Relaxed surfaces of Sr3Ni6As2P4 (Immm)

Miller indices refer to the conventional cell with roughly a = 4.0 Å, b = 10.8 Å, c = 12.0 Å. A slab's termination, or an adsorbate's site, needn't be the most stable one. Unless it was free, the lattice is the bulk crystal's, which may come from another functional.

A (011) slab (4 As, 12 Ni, 8 P and 6 Sr atoms), relaxed in r2SCAN:
30
Lattice="3.9389 0 0 1.9694 8.1252 0 0 0 30.3414" pbc="T T F"
As 3.939 3.383 8.349
Sr 1.969 5.843 8.434
Ni 3.939 1.019 8.476
P 1.969 0.166 8.837
Ni 1.969 2.452 9.103
Ni 3.939 4.485 10.587
P 3.939 6.681 10.772
P 1.969 3.626 11.057
Sr 3.939 1.075 11.299
Ni 1.969 5.867 11.572
Ni 3.939 7.186 12.92
P 1.969 1.167 13.693
Sr 3.939 3.851 13.813
As 1.969 6.467 13.966
Ni 3.939 0.672 14.581
Ni 1.969 1.902 15.761
As 1.969 4.233 16.376
Sr 3.939 6.849 16.528
P 3.939 1.407 16.648
Ni 3.939 3.513 17.421
Ni 1.969 4.833 18.77
Sr 1.969 1.499 19.042
P 1.969 7.073 19.284
P 3.939 4.018 19.569
Ni 3.939 6.214 19.755
Ni 3.939 0.122 21.238
P 3.939 2.408 21.505
Ni 1.969 1.555 21.866
Sr 1.969 4.856 21.908
As 3.939 7.316 21.992

A (011) slab with H added as an adsorbate (8 As, 1 H, 24 Ni, 16 P and 12 Sr atoms), relaxed in r2SCAN with the first 30 atoms held:
61
Lattice="7.8778 0 0 1.9694 8.1252 0 0 0 30.3414" pbc="T T F"
As 3.939 3.383 7.099
As 7.878 3.383 7.099
Ni 3.939 1.019 7.226
Ni 7.878 1.019 7.226
Sr 1.969 5.843 7.184
Sr 5.908 5.843 7.184
P 1.969 0.166 7.587
P 5.908 0.166 7.587
Ni 1.969 2.452 7.853
Ni 5.908 2.452 7.853
Ni 3.939 4.485 9.337
Ni 7.878 4.485 9.337
P 3.939 6.681 9.522
P 7.878 6.681 9.522
P 1.969 3.626 9.807
P 5.908 3.626 9.807
Sr 3.939 1.075 10.049
Sr 7.878 1.075 10.049
Ni 1.969 5.867 10.322
Ni 5.908 5.867 10.322
Ni 3.939 7.186 11.67
Ni 7.878 7.186 11.67
P 1.969 1.167 12.443
P 5.908 1.167 12.443
Sr 3.939 3.851 12.563
Sr 7.878 3.851 12.563
As 1.969 6.467 12.716
As 5.908 6.467 12.716
Ni 3.939 0.672 13.331
Ni 7.878 0.672 13.331
Ni 1.969 1.901 14.543
Ni 5.908 1.915 14.54
As 1.974 4.267 15.033
As 5.912 4.276 15.077
Sr 3.944 6.865 15.279
Sr 7.876 6.879 15.275
P 3.942 1.318 15.426
P 7.875 1.349 15.427
Ni 3.935 3.443 15.996
Ni 7.896 3.48 16.018
Ni 1.964 4.917 17.347
Ni 5.923 4.996 17.391
Sr 1.975 1.556 17.914
Sr 5.916 1.58 17.921
P 1.966 7.083 17.89
P 3.957 4.107 18.093
P 7.872 4.149 18.107
P 5.891 7.136 18.118
Ni 3.891 6.256 18.519
Ni 7.905 6.294 18.552
Ni 1.99 7.915 19.963
Ni 5.946 7.951 20.197
P 7.901 1.998 20.476
Sr 2.006 4.477 20.554
Sr 5.903 4.496 20.562
As 3.948 6.967 20.824
Ni 1.964 1.153 20.852
Ni 5.966 1.157 20.866
As 7.927 6.963 20.866
P 3.962 1.936 21.3
H 3.956 1.689 22.715

A (011) slab with H added as an adsorbate (8 As, 1 H, 24 Ni, 16 P and 12 Sr atoms), relaxed in r2SCAN with the first 30 atoms held:
61
Lattice="7.8778 0 0 1.9694 8.1252 0 0 0 30.3414" pbc="T T F"
As 3.939 3.383 7.099
As 7.878 3.383 7.099
Ni 3.939 1.019 7.226
Ni 7.878 1.019 7.226
Sr 1.969 5.843 7.184
Sr 5.908 5.843 7.184
P 1.969 0.166 7.587
P 5.908 0.166 7.587
Ni 1.969 2.452 7.853
Ni 5.908 2.452 7.853
Ni 3.939 4.485 9.337
Ni 7.878 4.485 9.337
P 3.939 6.681 9.522
P 7.878 6.681 9.522
P 1.969 3.626 9.807
P 5.908 3.626 9.807
Sr 3.939 1.075 10.049
Sr 7.878 1.075 10.049
Ni 1.969 5.867 10.322
Ni 5.908 5.867 10.322
Ni 3.939 7.186 11.67
Ni 7.878 7.186 11.67
P 1.969 1.167 12.443
P 5.908 1.167 12.443
Sr 3.939 3.851 12.563
Sr 7.878 3.851 12.563
As 1.969 6.467 12.716
As 5.908 6.467 12.716
Ni 3.939 0.672 13.331
Ni 7.878 0.672 13.331
Ni 1.957 1.906 14.547
Ni 5.914 1.9 14.541
As 1.986 4.275 15.057
As 5.918 4.259 15.057
Sr 3.945 6.871 15.297
Sr 7.877 6.865 15.266
P 7.875 1.297 15.431
P 3.936 1.357 15.423
Ni 7.902 3.422 15.975
Ni 3.951 3.488 16.031
Ni 1.969 4.937 17.379
Ni 5.906 4.941 17.363
Sr 1.982 1.585 17.945
Sr 5.907 1.551 17.897
P 1.962 7.104 17.995
P 5.909 7.103 17.992
P 7.875 4.091 18.063
P 3.942 4.175 18.112
Ni 7.874 6.236 18.447
Ni 3.933 6.324 18.599
Ni 2.051 8.008 20.064
Ni 5.867 7.997 20.069
Sr 5.918 4.528 20.542
P 3.984 2.012 20.631
P 7.866 2.03 20.623
Sr 1.981 4.501 20.59
As 7.898 7.008 20.72
Ni 5.928 1.169 20.868
As 3.954 6.999 20.914
Ni 1.986 1.285 21.105
H 1.984 2.328 22.156

A (011) slab with CO added as an adsorbate (8 As, 1 C, 24 Ni, 1 O, 16 P and 12 Sr atoms), relaxed in r2SCAN with the first 30 atoms held:
62
Lattice="7.8778 0 0 1.9694 8.1252 0 0 0 30.3414" pbc="T T F"
As 3.939 3.383 7.099
As 7.878 3.383 7.099
Ni 3.939 1.019 7.226
Ni 7.878 1.019 7.226
Sr 1.969 5.843 7.184
Sr 5.908 5.843 7.184
P 1.969 0.166 7.587
P 5.908 0.166 7.587
Ni 1.969 2.452 7.853
Ni 5.908 2.452 7.853
Ni 3.939 4.485 9.337
Ni 7.878 4.485 9.337
P 3.939 6.681 9.522
P 7.878 6.681 9.522
P 1.969 3.626 9.807
P 5.908 3.626 9.807
Sr 3.939 1.075 10.049
Sr 7.878 1.075 10.049
Ni 1.969 5.867 10.322
Ni 5.908 5.867 10.322
Ni 3.939 7.186 11.67
Ni 7.878 7.186 11.67
P 1.969 1.167 12.443
P 5.908 1.167 12.443
Sr 3.939 3.851 12.563
Sr 7.878 3.851 12.563
As 1.969 6.467 12.716
As 5.908 6.467 12.716
Ni 3.939 0.672 13.331
Ni 7.878 0.672 13.331
Ni 1.972 1.919 14.505
Ni 5.907 1.905 14.503
As 5.906 4.222 15.139
As 1.966 4.251 15.128
Sr 3.94 6.861 15.276
Sr 7.877 6.853 15.276
P 3.934 1.413 15.395
P 7.884 1.421 15.393
Ni 3.926 3.515 16.175
Ni 7.889 3.523 16.183
Ni 1.963 4.823 17.55
Ni 5.913 4.825 17.526
Sr 5.91 1.482 17.749
Sr 1.967 1.497 17.835
P 5.903 7.076 18.024
P 1.972 7.074 18.059
P 3.937 3.997 18.328
P 7.879 3.993 18.337
Ni 3.941 6.201 18.483
Ni 7.874 6.205 18.506
Ni 3.921 0.173 19.952
Ni 7.899 0.186 19.973
P 3.956 2.453 20.108
P 7.86 2.466 20.116
Ni 5.908 1.605 20.562
Sr 5.904 4.911 20.671
As 3.941 7.36 20.727
As 7.88 7.379 20.693
Sr 1.973 4.911 20.756
Ni 1.971 1.675 20.942
C 1.979 2.504 22.479
O 1.98 3.454 23.168

A (011) slab with CO added as an adsorbate (8 As, 1 C, 24 Ni, 1 O, 16 P and 12 Sr atoms), relaxed in r2SCAN with the first 30 atoms held:
62
Lattice="7.8778 0 0 1.9694 8.1252 0 0 0 30.3414" pbc="T T F"
As 3.939 3.383 7.099
As 7.878 3.383 7.099
Ni 3.939 1.019 7.226
Ni 7.878 1.019 7.226
Sr 1.969 5.843 7.184
Sr 5.908 5.843 7.184
P 1.969 0.166 7.587
P 5.908 0.166 7.587
Ni 1.969 2.452 7.853
Ni 5.908 2.452 7.853
Ni 3.939 4.485 9.337
Ni 7.878 4.485 9.337
P 3.939 6.681 9.522
P 7.878 6.681 9.522
P 1.969 3.626 9.807
P 5.908 3.626 9.807
Sr 3.939 1.075 10.049
Sr 7.878 1.075 10.049
Ni 1.969 5.867 10.322
Ni 5.908 5.867 10.322
Ni 3.939 7.186 11.67
Ni 7.878 7.186 11.67
P 1.969 1.167 12.443
P 5.908 1.167 12.443
Sr 3.939 3.851 12.563
Sr 7.878 3.851 12.563
As 1.969 6.467 12.716
As 5.908 6.467 12.716
Ni 3.939 0.672 13.331
Ni 7.878 0.672 13.331
Ni 1.969 1.904 14.505
Ni 5.912 1.916 14.507
As 1.965 4.223 15.136
As 5.903 4.25 15.124
Sr 3.937 6.854 15.276
Sr 7.878 6.861 15.275
P 3.945 1.42 15.394
P 7.874 1.411 15.396
Ni 3.946 3.523 16.181
Ni 7.859 3.513 16.173
Ni 1.974 4.831 17.518
Ni 5.903 4.827 17.54
Sr 1.971 1.486 17.754
Sr 5.904 1.5 17.841
P 1.964 7.082 18.026
P 5.911 7.08 18.057
P 3.936 3.996 18.335
P 7.879 3.997 18.326
Ni 3.934 6.209 18.501
Ni 7.88 6.201 18.474
Ni 3.956 0.197 19.969
Ni 7.863 0.181 19.952
P 3.927 2.476 20.146
P 7.887 2.462 20.134
Ni 1.968 1.611 20.563
Sr 1.966 4.913 20.659
Sr 5.911 4.891 20.689
As 3.944 7.381 20.689
As 7.876 7.367 20.711
Ni 5.909 1.673 20.979
C 5.909 1.988 22.701
O 5.905 2.238 23.827

A (011) slab (8 As, 24 Ni, 16 P and 12 Sr atoms), relaxed in r2SCAN with the first 30 atoms held:
60
Lattice="7.8778 0 0 1.9694 8.1252 0 0 0 30.3414" pbc="T T F"
As 3.939 3.383 7.099
As 7.878 3.383 7.099
Ni 3.939 1.019 7.226
Ni 7.878 1.019 7.226
Sr 1.969 5.843 7.184
Sr 5.908 5.843 7.184
P 1.969 0.166 7.587
P 5.908 0.166 7.587
Ni 1.969 2.452 7.853
Ni 5.908 2.452 7.853
Ni 3.939 4.485 9.337
Ni 7.878 4.485 9.337
P 3.939 6.681 9.522
P 7.878 6.681 9.522
P 1.969 3.626 9.807
P 5.908 3.626 9.807
Sr 3.939 1.075 10.049
Sr 7.878 1.075 10.049
Ni 1.969 5.867 10.322
Ni 5.908 5.867 10.322
Ni 3.939 7.186 11.67
Ni 7.878 7.186 11.67
P 1.969 1.167 12.443
P 5.908 1.167 12.443
Sr 3.939 3.851 12.563
Sr 7.878 3.851 12.563
As 1.969 6.467 12.716
As 5.908 6.467 12.716
Ni 3.939 0.672 13.331
Ni 7.878 0.672 13.331
Ni 1.97 1.909 14.535
Ni 5.907 1.91 14.535
As 1.971 4.271 15.05
As 5.911 4.271 15.05
Sr 3.942 6.876 15.279
Sr 7.881 6.878 15.279
P 3.94 1.344 15.422
P 7.878 1.351 15.421
Ni 3.942 3.469 16.014
Ni 7.881 3.477 16.02
Ni 1.976 4.945 17.364
Ni 5.916 4.946 17.364
Sr 1.973 1.585 17.906
Sr 5.912 1.586 17.906
P 1.973 7.108 17.966
P 5.911 7.108 17.969
P 3.948 4.144 18.1
P 7.886 4.148 18.107
Ni 3.941 6.292 18.516
Ni 7.882 6.297 18.525
Ni 1.98 7.994 20.036
Ni 5.924 7.994 20.039
Sr 1.979 4.547 20.548
Sr 5.917 4.549 20.548
P 3.95 2.036 20.644
P 7.89 2.036 20.637
Ni 1.981 1.22 20.839
Ni 5.921 1.224 20.842
As 3.951 7.022 20.812
As 7.89 7.024 20.824
